Relaxed structures from a DFT study of these cases:
- an O vacancy with added F near the interface of SiO2 on Si0.75Ge0.25(001) strained to Si
- an O vacancy near the interface of SiO2 on Si0.75Ge0.25(001) strained to Si

They can include metastable forms and reference structures, such as a clean host or a free molecule. Learned potentials proposed many of the starting structures, and made any amorphous part.

A periodic cell (FGe20H6O68Si113, charge +1), relaxed in r2SCAN:
208
Lattice="10.8886 0 0 0 10.8886 0 0.5327 0.1803 30.2467" pbc="T T T"
O 2.825 8.19 0.163
O 8.332 2.704 0.254
Si 4.407 4.089 0.643
Si 1.672 7.09 0.599
Si 3.948 9.312 0.627
Si 1.28 1.273 0.699
Si 9.149 9.086 0.74
Si 7.259 1.557 0.765
Si 9.447 3.77 0.847
Si 7.454 7.369 0.754
Si 2.821 5.403 1.846
Si 5.586 8.196 1.941
Si 2.83 0.037 1.958
Si 8.32 5.518 1.964
Si 0.1 8.19 1.961
Si 5.687 2.752 2.059
Si 8.301 10.837 2.088
Si 0.052 2.596 2.18
Si 4.212 1.395 3.322
Si 1.502 4.065 3.313
Si 4.206 6.77 3.254
Si 1.47 9.551 3.33
Si 6.998 4.146 3.392
Si 9.699 6.8 3.37
Si 6.855 9.547 3.401
Si 9.613 1.269 3.516
Si 2.868 8.17 4.64
Si 2.875 2.757 4.703
Ge 5.532 5.443 4.737
Si 8.297 8.184 4.701
Si 8.31 2.752 4.77
Ge 0.137 5.405 4.751
Ge 0.125 10.814 4.832
Ge 5.507 10.903 4.781
Ge 1.514 1.395 6.139
Si 4.185 4.08 6.147
Ge 1.529 6.835 6.115
Ge 6.939 6.841 6.134
Si 4.147 9.498 6.128
Ge 6.924 1.411 6.163
Si 9.657 4.059 6.169
Si 9.605 9.477 6.18
Si 11.008 2.725 7.545
Si 5.542 2.759 7.536
Si 2.86 5.449 7.526
Si 8.296 5.431 7.507
Si 5.535 8.193 7.514
Si 10.997 8.153 7.517
Si 2.838 10.875 7.517
Si 8.286 10.889 7.531
Si 4.173 1.388 8.855
Si 9.628 1.374 8.903
Si 1.502 4.075 8.879
Si 6.94 4.087 8.885
Si 4.194 6.831 8.896
Si 9.637 6.797 8.865
Si 1.469 9.517 8.869
Si 6.901 9.543 8.875
Si 8.275 8.171 10.196
Si 2.87 2.748 10.254
Si 8.289 2.753 10.277
Ge 5.56 5.437 10.277
Ge 10.986 5.409 10.252
Si 2.84 8.206 10.256
Ge 5.51 10.92 10.252
Ge 10.986 10.862 10.275
Ge 1.494 6.803 11.647
Si 9.572 9.485 11.616
Ge 1.517 1.382 11.658
Ge 6.87 1.431 11.685
Si 4.199 4.076 11.686
Si 9.639 4.075 11.689
Ge 6.956 6.842 11.675
Si 4.149 9.581 11.662
Si 11.024 2.727 13.026
Si 2.883 5.444 13.05
Si 10.907 8.113 12.969
Si 5.532 8.248 12.975
Si 8.211 10.845 12.961
Si 8.313 5.448 13.074
Si 2.837 10.912 13.115
Si 5.521 2.792 13.16
Si 9.581 1.315 14.231
Si 4.223 6.918 14.35
Si 1.36 9.462 14.275
Si 1.542 4.055 14.387
Si 6.883 9.523 14.393
Si 6.95 4.171 14.492
Si 9.642 6.803 14.469
Si 4.143 1.434 14.554
Si 10.87 10.792 15.57
Si 8.364 2.697 15.676
Si 2.703 8.156 15.66
Ge 11.07 5.403 15.785
Ge 5.706 5.771 15.823
Si 8.299 8.246 15.772
Ge 5.612 10.932 15.881
Si 2.998 2.992 15.952
O 1.043 0.939 16.278
Si 10.046 3.648 16.997
Si 3.734 9.736 16.988
Si 7.313 1.228 17.146
Si 4.163 4.636 17.092
Si 1.744 6.575 17.126
Si 9.415 9.795 17.097
Si 0.779 2.031 17.452
O 2.288 2.651 17.452
Ge 6.904 7.222 17.454
O 8.363 10.952 17.638
O 2.99 5.651 17.658
H 2.959 10.729 17.768
Si 5.547 9.06 18.08
H 9.587 4.061 18.337
O 6.802 2.092 18.431
O 4.966 4.02 18.366
O 0.986 7.178 18.428
O 9.96 9.014 18.435
O 11.194 1.199 18.755
Si 6.288 3.474 19.108
O 7.477 4.59 19.127
Si 10.568 7.716 19.205
O 6.033 10.069 19.244
O 9.45 6.527 19.305
Si 7.872 6.139 19.45
Si 10.932 1.25 20.351
O 5.852 3.159 20.611
O 9.343 1.187 20.715
O 11.068 8.175 20.666
Si 5.69 10.46 20.793
O 0.684 2.632 20.853
O 4.692 0.819 20.962
O 7.436 6.442 20.983
O 0.726 10.805 20.982
O 3.266 2.964 21.246
O 4.982 9.123 21.333
Si 4.734 2.367 21.466
O 7.071 10.838 21.496
O 1.619 4.981 21.609
Si 10.966 9.467 21.639
O 3.159 7.219 21.705
Si 8.607 0.258 21.837
Si 1.786 3.358 21.781
O 9.386 9.731 21.891
Si 4.426 8.01 22.336
Si 2.367 6.064 22.543
Si 7.002 6.228 22.548
O 5.582 6.974 22.725
O 6.906 4.65 22.917
O 5.243 2.526 22.991
O 0.827 9.184 23.023
O 8.686 0.986 23.259
O 1.493 2.837 23.274
O 3.499 5.243 23.362
O 1.395 6.723 23.643
O 8.007 6.971 23.561
F 3.924 8.746 23.637
Si 6.192 3.523 23.86
H 1.92 3.239 24.04
Si 0.782 8.103 24.225
Si 8.076 1.219 24.734
O 7.223 2.595 24.682
O 10.177 7.788 24.682
O 5.302 4.317 24.947
Si 3.9 5.106 24.92
Si 8.714 7.243 24.994
O 7.171 10.81 25.146
O 2.701 4.199 25.532
O 1.56 8.691 25.484
O 4.037 6.544 25.623
O 9.321 1.43 25.739
O 8.755 5.823 25.784
O 8.004 8.392 25.892
O 5.484 8.792 25.975
Si 6.908 9.556 26.16
H 2.949 10.668 26.237
O 0.762 2.658 26.391
Si 4.573 7.646 26.691
Si 2.243 9.477 26.717
Si 10.157 2.215 26.874
Si 2.028 3.547 26.852
O 9.373 3.596 27.225
Si 8.99 5.176 27.251
O 3.309 8.411 27.355
O 3.133 2.612 27.56
O 5.304 4.147 27.671
O 6.955 10.191 27.655
O 1.632 4.76 27.83
O 5.441 6.823 27.792
O 1.111 9.945 27.783
O 5.382 1.443 27.972
O 10.197 6.023 27.95
O 10.342 1.163 28.097
O 7.626 5.335 28.091
Si 4.576 2.814 28.254
Si 6.044 5.43 28.357
Si 6.168 0.233 28.721
Si 0.597 5.525 28.803
Si 11.029 10.751 28.796
O 9.923 9.726 29.407
O 1.404 6.732 29.509
O 5.118 10.191 29.534
H 7.698 7.321 29.566
O 7.23 0.939 29.706
O 4.413 3.107 29.843
O 10.935 4.458 29.875
H 2.326 2.403 29.955
O 5.781 5.347 29.962
O 0.955 0.335 30.108

A periodic cell (FGe20H6O68Si113, net moment 1 μB), relaxed in r2SCAN:
208
Lattice="10.8886 0 0 0 10.8886 0 0.5327 0.1803 30.2467" pbc="T T T"
O 2.825 8.193 0.155
O 8.332 2.708 0.25
Si 4.412 4.088 0.644
Si 1.674 7.091 0.594
Si 3.948 9.316 0.622
Si 1.28 1.276 0.699
Si 9.151 9.088 0.74
Si 7.261 1.558 0.765
Si 9.446 3.774 0.845
Si 7.454 7.373 0.753
Si 2.824 5.405 1.842
Si 5.586 8.201 1.938
Si 2.831 0.039 1.955
Si 8.32 5.522 1.962
Si 0.103 8.192 1.959
Si 5.688 2.752 2.06
Si 8.303 10.841 2.087
Si 0.052 2.6 2.178
Si 4.212 1.398 3.321
Si 1.503 4.071 3.311
Si 4.206 6.775 3.252
Si 1.472 9.554 3.329
Si 6.998 4.15 3.391
Si 9.7 6.804 3.369
Si 6.855 9.551 3.399
Si 9.614 1.273 3.515
Si 2.869 8.174 4.641
Si 2.875 2.762 4.702
Ge 5.533 5.449 4.736
Si 8.298 8.189 4.701
Si 8.31 2.757 4.77
Ge 0.139 5.411 4.75
Ge 0.127 10.818 4.832
Ge 5.508 10.909 4.78
Ge 1.515 1.401 6.139
Si 4.186 4.085 6.146
Ge 1.53 6.841 6.116
Ge 6.941 6.846 6.134
Si 4.149 9.505 6.127
Ge 6.924 1.416 6.164
Si 9.658 4.064 6.168
Si 9.606 9.482 6.181
Si 11.009 2.732 7.544
Si 5.541 2.765 7.538
Si 8.298 5.437 7.507
Si 2.862 5.456 7.527
Si 5.537 8.202 7.512
Si 10.997 8.159 7.52
Si 2.839 10.88 7.517
Si 8.286 10.894 7.532
Si 4.174 1.391 8.857
Si 9.628 1.382 8.902
Si 1.502 4.081 8.879
Si 6.94 4.095 8.885
Si 4.194 6.845 8.893
Si 9.64 6.801 8.87
Si 1.468 9.524 8.872
Si 6.904 9.547 8.878
Si 8.28 8.175 10.203
Si 2.869 2.752 10.254
Si 8.289 2.76 10.277
Ge 10.99 5.414 10.258
Ge 5.563 5.457 10.269
Si 2.839 8.213 10.26
Ge 5.511 10.922 10.254
Ge 10.984 10.872 10.277
Si 9.577 9.492 11.624
Ge 1.516 1.387 11.661
Ge 6.873 1.434 11.684
Si 4.203 4.094 11.667
Si 9.639 4.079 11.692
Ge 1.495 6.81 11.657
Ge 6.958 6.85 11.683
Si 4.148 9.585 11.669
Si 11.019 2.73 13.032
Si 2.893 5.449 13.046
Si 10.912 8.123 12.985
Si 5.535 8.255 12.985
Si 8.206 10.843 12.965
Si 5.521 2.815 13.131
Si 8.317 5.453 13.082
Si 2.839 10.925 13.118
Si 9.579 1.308 14.237
Si 1.386 9.455 14.292
Si 1.537 4.072 14.383
Si 4.237 6.908 14.355
Si 6.864 9.55 14.409
Si 4.164 1.463 14.524
Si 6.956 4.159 14.487
Si 9.624 6.826 14.484
Si 10.866 10.771 15.573
Si 8.357 2.682 15.689
Si 2.762 8.18 15.676
Ge 11.074 5.429 15.783
Ge 5.739 5.761 15.82
Si 8.246 8.242 15.798
Si 3.005 3.001 15.928
Ge 5.573 10.975 15.855
O 1.038 0.927 16.266
Si 10.058 3.653 16.971
Si 3.914 9.692 16.995
Si 7.279 1.2 17.14
Si 4.178 4.633 17.069
Si 1.775 6.594 17.109
Si 9.39 9.781 17.095
Si 0.788 2.032 17.425
O 2.298 2.644 17.427
Ge 6.873 7.206 17.489
O 3.002 5.642 17.643
O 8.348 10.942 17.64
H 2.995 10.612 17.718
O 4.992 4.018 18.34
H 9.627 4.052 18.324
O 6.784 2.055 18.442
O 1.014 7.189 18.419
O 9.959 9.002 18.426
Si 5.265 8.636 18.502
O 11.196 1.219 18.741
Si 6.304 3.458 19.094
O 7.527 4.53 19.132
Si 10.584 7.706 19.187
O 9.492 6.498 19.3
O 5.949 9.919 19.322
Si 7.906 6.098 19.402
Si 10.939 1.276 20.332
O 5.849 3.188 20.604
O 9.355 1.236 20.714
O 11.075 8.184 20.653
O 0.697 2.656 20.834
Si 5.673 10.477 20.813
O 4.674 0.85 20.914
O 7.478 6.4 20.957
O 0.719 10.825 20.97
O 3.27 3.003 21.251
Si 4.733 2.382 21.44
O 7.063 10.939 21.462
O 1.618 5.011 21.597
O 4.98 9.254 21.593
Si 10.949 9.483 21.606
O 3.167 7.252 21.709
Si 8.604 0.291 21.806
Si 1.785 3.388 21.766
O 9.363 9.75 21.832
Si 4.433 8.001 22.398
Si 2.361 6.096 22.53
Si 7.022 6.204 22.506
O 5.596 6.938 22.681
O 6.928 4.632 22.913
O 5.242 2.518 22.972
O 0.785 9.213 23.012
O 8.706 0.97 23.258
O 1.474 2.874 23.261
O 3.482 5.274 23.369
O 8.006 6.959 23.543
O 1.373 6.749 23.623
Si 6.193 3.51 23.839
F 3.893 8.57 23.77
H 1.916 3.264 24.023
Si 0.76 8.126 24.205
Si 8.078 1.207 24.72
O 7.216 2.578 24.671
O 10.162 7.8 24.682
O 5.297 4.301 24.927
Si 3.901 5.099 24.915
Si 8.704 7.235 24.974
O 7.176 10.798 25.142
O 2.7 4.189 25.525
O 1.535 8.713 25.471
O 9.315 1.428 25.739
O 4.05 6.512 25.661
O 8.761 5.817 25.77
O 7.984 8.371 25.887
O 5.475 8.795 25.999
Si 6.906 9.55 26.16
H 2.953 10.664 26.237
O 0.761 2.651 26.394
Si 4.566 7.642 26.704
Si 2.232 9.477 26.706
Si 2.028 3.543 26.846
Si 10.152 2.213 26.87
O 9.372 3.597 27.222
Si 8.991 5.177 27.24
O 3.287 8.401 27.346
O 3.136 2.613 27.559
O 5.304 4.155 27.669
O 6.964 10.195 27.652
O 1.63 4.757 27.824
O 5.434 6.836 27.821
O 1.107 9.952 27.778
O 10.198 6.023 27.944
O 5.387 1.448 27.968
O 10.335 1.165 28.098
O 7.625 5.344 28.078
Si 4.58 2.819 28.251
Si 6.046 5.436 28.359
Si 6.172 0.235 28.716
Si 0.597 5.524 28.796
Si 11.027 10.754 28.794
O 9.924 9.727 29.405
O 1.405 6.73 29.503
O 5.118 10.193 29.525
H 7.701 7.326 29.564
O 7.231 0.941 29.704
O 4.417 3.108 29.839
O 10.933 4.459 29.869
H 2.326 2.407 29.956
O 5.797 5.339 29.965
O 0.955 0.34 30.102

A periodic cell (FGe20H6O68Si113, net moment 1 μB), relaxed in r2SCAN:
208
Lattice="10.8886 0 0 0 10.8886 0 0.5327 0.1803 30.2467" pbc="T T T"
O 8.338 2.7 0.238
O 2.825 8.19 0.157
Si 4.42 4.095 0.646
Si 1.675 7.088 0.599
Si 3.945 9.314 0.63
Si 1.287 1.269 0.7
Si 7.459 7.367 0.746
Si 9.155 9.086 0.742
Si 7.264 1.554 0.755
Si 9.454 3.759 0.844
Si 2.825 5.402 1.842
Si 5.589 8.196 1.932
Si 2.833 0.038 1.963
Si 8.329 5.517 1.954
Si 0.106 8.192 1.96
Si 5.699 2.757 2.054
Si 8.303 10.839 2.084
Si 0.049 2.583 2.181
Si 4.208 6.773 3.249
Si 4.217 1.405 3.316
Si 1.501 4.064 3.305
Si 1.472 9.555 3.331
Si 7.007 4.152 3.389
Si 9.701 6.803 3.364
Si 6.855 9.55 3.393
Si 9.609 1.267 3.52
Si 2.871 8.175 4.636
Si 2.878 2.764 4.697
Ge 0.141 5.41 4.743
Ge 5.537 5.449 4.73
Si 8.299 8.19 4.694
Si 8.313 2.759 4.77
Ge 0.127 10.817 4.834
Ge 5.51 10.914 4.771
Ge 1.515 1.406 6.134
Si 4.186 4.089 6.14
Ge 1.53 6.843 6.108
Ge 6.941 6.851 6.127
Si 4.149 9.512 6.117
Ge 6.923 1.42 6.159
Si 9.659 4.069 6.162
Si 9.604 9.483 6.178
Si 11.011 2.74 7.537
Si 5.541 2.77 7.531
Si 8.299 5.443 7.5
Si 2.863 5.463 7.519
Si 5.537 8.213 7.5
Si 10.998 8.161 7.513
Si 2.841 10.886 7.509
Si 8.286 10.9 7.525
Si 4.173 1.399 8.849
Si 9.627 1.391 8.891
Si 1.502 4.091 8.871
Si 6.94 4.103 8.875
Si 9.64 6.807 8.862
Si 4.194 6.859 8.878
Si 1.469 9.531 8.861
Si 6.902 9.556 8.87
Si 2.871 2.765 10.242
Si 8.28 8.185 10.191
Ge 5.511 10.931 10.248
Si 8.288 2.769 10.267
Ge 10.991 5.423 10.252
Ge 5.564 5.475 10.25
Si 2.839 8.223 10.251
Ge 10.986 10.882 10.262
Ge 1.515 1.401 11.645
Si 4.202 4.119 11.645
Ge 1.494 6.823 11.648
Si 9.579 9.504 11.605
Ge 6.871 1.448 11.675
Si 9.636 4.09 11.684
Ge 6.958 6.861 11.67
Si 4.145 9.595 11.66
Si 8.21 10.853 12.947
Si 11.02 2.74 13.02
Si 2.891 5.463 13.036
Si 10.908 8.14 12.972
Si 5.535 8.262 12.973
Si 5.521 2.849 13.106
Si 8.316 5.468 13.072
Si 2.836 10.943 13.103
Si 9.581 1.317 14.222
Si 4.239 6.916 14.347
Si 1.38 9.474 14.277
Si 1.531 4.085 14.373
Si 6.872 9.558 14.386
Si 4.16 1.506 14.485
Si 6.953 4.179 14.48
Si 9.623 6.842 14.472
Si 10.857 10.781 15.569
Si 8.365 2.7 15.668
Si 2.765 8.202 15.65
Ge 5.592 0.142 15.782
Ge 11.074 5.448 15.772
Ge 5.732 5.771 15.829
Si 8.236 8.241 15.792
Si 2.995 3.017 15.919
O 1.013 0.938 16.281
Si 3.913 9.781 16.892
Si 10.052 3.672 16.966
Si 7.28 1.222 17.112
Si 4.166 4.642 17.076
Si 1.778 6.62 17.09
Si 9.375 9.787 17.08
Si 0.777 2.047 17.438
O 2.29 2.655 17.418
Ge 6.854 7.235 17.493
O 2.991 5.658 17.634
H 3.002 10.692 17.633
O 8.331 10.951 17.619
H 9.582 4.07 18.306
O 6.771 2.073 18.408
O 4.952 4.012 18.357
O 1.011 7.22 18.392
Si 5.247 8.737 18.383
O 9.939 9.014 18.419
O 11.202 1.246 18.768
Si 6.264 3.445 19.102
O 7.47 4.537 19.167
O 9.485 6.483 19.226
Si 10.565 7.704 19.154
O 5.905 9.95 19.323
Si 7.9 6.097 19.413
F 4.936 6.736 20.257
Si 10.917 1.239 20.356
O 5.809 3.088 20.597
O 11.04 8.146 20.636
O 9.325 1.159 20.706
O 0.654 2.605 20.925
Si 5.643 10.375 20.862
O 7.611 6.38 21.007
O 0.703 10.778 20.97
O 4.652 0.744 21.074
O 3.247 2.924 21.298
Si 4.718 2.313 21.492
O 7.048 10.807 21.506
Si 4.652 7.503 21.625
O 4.977 9.073 21.571
Si 10.943 9.432 21.608
O 1.598 4.957 21.674
Si 8.584 0.228 21.82
Si 1.771 3.329 21.831
O 3.087 7.26 21.905
O 9.369 9.704 21.888
Si 7.115 6.134 22.536
Si 2.316 6.036 22.64
O 5.634 6.793 22.686
O 7.056 4.556 22.925
O 5.255 2.53 23.008
O 0.799 9.124 22.995
O 8.681 0.965 23.246
O 1.486 2.816 23.334
O 3.466 5.189 23.399
O 8.047 6.937 23.582
O 1.311 6.662 23.732
Si 6.244 3.494 23.86
H 1.971 3.192 24.076
Si 0.759 8.1 24.238
Si 8.095 1.181 24.727
O 7.218 2.541 24.724
O 10.166 7.864 24.783
O 5.38 4.359 24.921
Si 3.945 5.083 24.931
Si 8.719 7.228 25.021
O 7.205 10.764 25.146
O 1.631 8.731 25.42
O 2.791 4.143 25.58
O 4.031 6.539 25.612
O 9.35 1.405 25.723
O 8.802 5.798 25.789
O 7.941 8.322 25.933
O 5.437 8.807 25.944
Si 6.885 9.528 26.157
H 2.978 10.675 26.297
O 0.778 2.651 26.39
Si 4.563 7.639 26.678
Si 2.252 9.472 26.714
Si 10.172 2.197 26.861
Si 2.044 3.529 26.871
O 9.383 3.571 27.226
Si 8.997 5.149 27.257
O 3.296 8.386 27.358
O 3.109 2.581 27.625
O 5.265 4.149 27.664
O 6.925 10.167 27.652
O 1.628 4.764 27.814
O 5.452 6.824 27.769
O 1.086 9.91 27.753
O 5.39 1.446 27.964
O 10.182 6.001 27.986
O 10.354 1.15 28.088
O 7.612 5.3 28.066
Si 4.572 2.804 28.269
Si 6.034 5.423 28.34
Si 6.163 0.228 28.718
Si 0.603 5.511 28.811
Si 11.041 10.738 28.785
O 9.932 9.729 29.41
O 1.407 6.724 29.509
O 5.103 10.203 29.534
H 7.708 7.319 29.556
O 7.235 0.929 29.695
O 4.442 3.093 29.858
O 10.966 4.431 29.881
O 5.777 5.351 29.945
H 2.337 2.426 29.987
O 1.001 0.328 30.07

A periodic cell (FGe20H6O68Si113, net moment 1 μB), relaxed in r2SCAN:
208
Lattice="10.8886 0 0 0 10.8886 0 0.5327 0.1803 30.2467" pbc="T T T"
O 8.337 2.707 0.236
O 2.825 8.197 0.151
Si 4.415 4.108 0.639
Si 1.671 7.099 0.595
Si 3.945 9.32 0.627
Si 1.292 1.272 0.703
Si 7.459 7.374 0.747
Si 9.152 9.095 0.742
Si 7.261 1.562 0.751
Si 9.453 3.771 0.835
Si 2.822 5.411 1.84
Si 5.589 8.202 1.931
Si 2.837 0.042 1.965
Si 5.696 2.765 2.047
Si 8.329 5.522 1.953
Si 0.105 8.2 1.958
Si 8.3 10.847 2.083
Si 0.052 2.596 2.172
Si 4.21 6.777 3.248
Si 4.222 1.408 3.314
Si 1.504 4.069 3.305
Si 1.475 9.556 3.331
Si 7.008 4.153 3.385
Si 9.705 6.806 3.362
Si 6.857 9.553 3.394
Si 9.615 1.274 3.512
Si 2.874 8.175 4.638
Si 2.881 2.765 4.696
Ge 0.144 5.412 4.743
Ge 5.54 5.449 4.728
Si 8.302 8.19 4.693
Si 8.316 2.759 4.767
Ge 0.129 10.821 4.83
Ge 5.513 10.916 4.772
Ge 1.521 1.403 6.133
Si 4.192 4.086 6.14
Ge 1.536 6.84 6.11
Ge 6.947 6.845 6.126
Si 4.155 9.51 6.118
Ge 6.929 1.417 6.158
Si 9.664 4.066 6.162
Si 9.611 9.481 6.175
Si 11.016 2.733 7.537
Si 5.548 2.766 7.531
Si 8.305 5.437 7.502
Si 2.869 5.457 7.52
Si 5.545 8.206 7.498
Si 11.004 8.159 7.514
Si 2.845 10.882 7.512
Si 8.292 10.894 7.523
Si 4.183 1.392 8.851
Si 9.633 1.381 8.891
Si 1.51 4.081 8.871
Si 6.947 4.095 8.879
Si 9.649 6.8 8.863
Si 4.203 6.852 8.877
Si 1.475 9.525 8.866
Si 6.913 9.545 8.869
Si 2.878 2.755 10.246
Si 2.851 8.215 10.25
Si 8.291 8.177 10.196
Ge 5.523 10.918 10.244
Si 8.295 2.754 10.269
Ge 11 5.413 10.251
Ge 5.571 5.466 10.253
Ge 10.988 10.874 10.267
Ge 1.523 1.386 11.65
Si 4.214 4.104 11.649
Ge 1.511 6.808 11.644
Si 9.589 9.491 11.619
Ge 6.884 1.423 11.677
Si 9.647 4.075 11.681
Ge 6.968 6.85 11.672
Si 4.16 9.584 11.66
Si 11.03 2.728 13.023
Si 2.903 5.45 13.043
Si 10.939 8.126 12.971
Si 5.549 8.255 12.977
Si 8.215 10.832 12.968
Si 5.527 2.821 13.102
Si 8.329 5.452 13.067
Si 2.851 10.929 13.103
Si 9.598 1.302 14.229
Si 1.412 9.455 14.287
Si 1.545 4.07 14.379
Si 4.25 6.91 14.351
Si 6.878 9.53 14.417
Si 4.165 1.488 14.488
Si 6.958 4.155 14.459
Si 9.65 6.825 14.458
Si 10.88 10.757 15.566
Si 8.365 2.687 15.66
Si 2.783 8.181 15.689
Ge 5.578 0.096 15.833
Ge 11.083 5.432 15.775
Ge 5.733 5.733 15.805
Si 8.269 8.206 15.79
Si 3.002 2.993 15.922
O 1.04 0.889 16.309
Si 10.06 3.65 16.95
Si 3.91 9.711 17.012
Si 7.302 1.203 17.113
Si 4.176 4.618 17.069
Si 1.791 6.589 17.104
Si 9.395 9.769 17.075
Si 0.781 2.025 17.435
O 2.293 2.633 17.423
Ge 6.924 7.138 17.466
O 3.001 5.624 17.647
O 8.411 10.983 17.622
H 3.053 10.627 17.81
Si 5.809 9.122 18.085
O 4.986 3.999 18.342
H 9.611 4.034 18.301
O 6.778 2.03 18.425
O 1.048 7.212 18.413
O 9.953 8.986 18.414
O 11.175 1.254 18.773
Si 6.285 3.417 19.097
O 7.51 4.49 19.161
O 9.534 6.444 19.224
Si 10.59 7.687 19.158
Si 7.955 6.046 19.397
O 5.996 9.832 19.543
F 4.89 7.25 20.032
Si 10.882 1.248 20.357
O 5.806 3.106 20.595
O 11.032 8.145 20.645
O 9.291 1.171 20.724
O 0.626 2.609 20.928
O 4.633 0.776 21.041
O 7.643 6.351 20.976
Si 5.631 10.399 21.004
O 0.669 10.786 20.963
O 3.227 2.951 21.263
Si 4.695 2.34 21.474
Si 4.6 7.616 21.553
Si 10.914 9.44 21.603
O 1.569 4.961 21.661
O 7.009 10.891 21.67
Si 1.752 3.337 21.818
O 3.054 7.248 21.799
O 4.907 9.177 21.791
Si 8.58 0.248 21.867
O 9.332 9.703 21.866
Si 7.066 6.113 22.476
O 5.563 6.721 22.472
Si 2.307 6.051 22.598
O 7.028 4.543 22.892
O 5.213 2.54 22.998
O 0.774 9.154 22.994
O 8.773 0.962 23.297
O 1.496 2.817 23.323
O 3.454 5.215 23.374
O 7.892 6.947 23.586
O 1.318 6.689 23.695
Si 6.22 3.493 23.841
H 1.972 3.208 24.063
Si 0.711 8.099 24.21
Si 8.102 1.191 24.742
O 7.206 2.538 24.689
O 10.095 7.824 24.662
O 5.362 4.368 24.901
Si 3.93 5.102 24.905
Si 8.653 7.222 24.986
O 7.203 10.774 25.139
O 1.52 8.702 25.449
O 2.772 4.172 25.562
O 4.033 6.56 25.581
O 9.319 1.424 25.778
O 8.768 5.801 25.768
O 7.934 8.333 25.927
O 5.429 8.823 25.938
Si 6.878 9.541 26.152
H 2.923 10.658 26.212
O 0.764 2.677 26.394
Si 4.548 7.655 26.662
Si 2.207 9.472 26.691
Si 10.164 2.226 26.89
Si 2.037 3.554 26.861
O 9.373 3.601 27.242
Si 8.985 5.178 27.247
O 3.27 8.399 27.324
O 3.11 2.607 27.604
O 6.919 10.18 27.645
O 5.274 4.16 27.654
O 1.628 4.789 27.808
O 5.425 6.837 27.76
O 1.085 9.943 27.761
O 5.381 1.456 27.962
O 10.182 6.032 27.957
O 10.365 1.187 28.121
O 7.606 5.342 28.063
Si 4.569 2.821 28.259
Si 6.025 5.443 28.333
Si 6.158 0.24 28.714
Si 0.593 5.535 28.796
Si 11.037 10.757 28.8
O 9.924 9.742 29.409
O 1.397 6.742 29.505
O 5.102 10.211 29.531
H 7.708 7.328 29.557
O 7.232 0.94 29.689
O 4.431 3.113 29.847
O 10.945 4.453 29.86
O 5.767 5.368 29.937
H 2.338 2.41 29.968
O 0.994 0.321 30.096
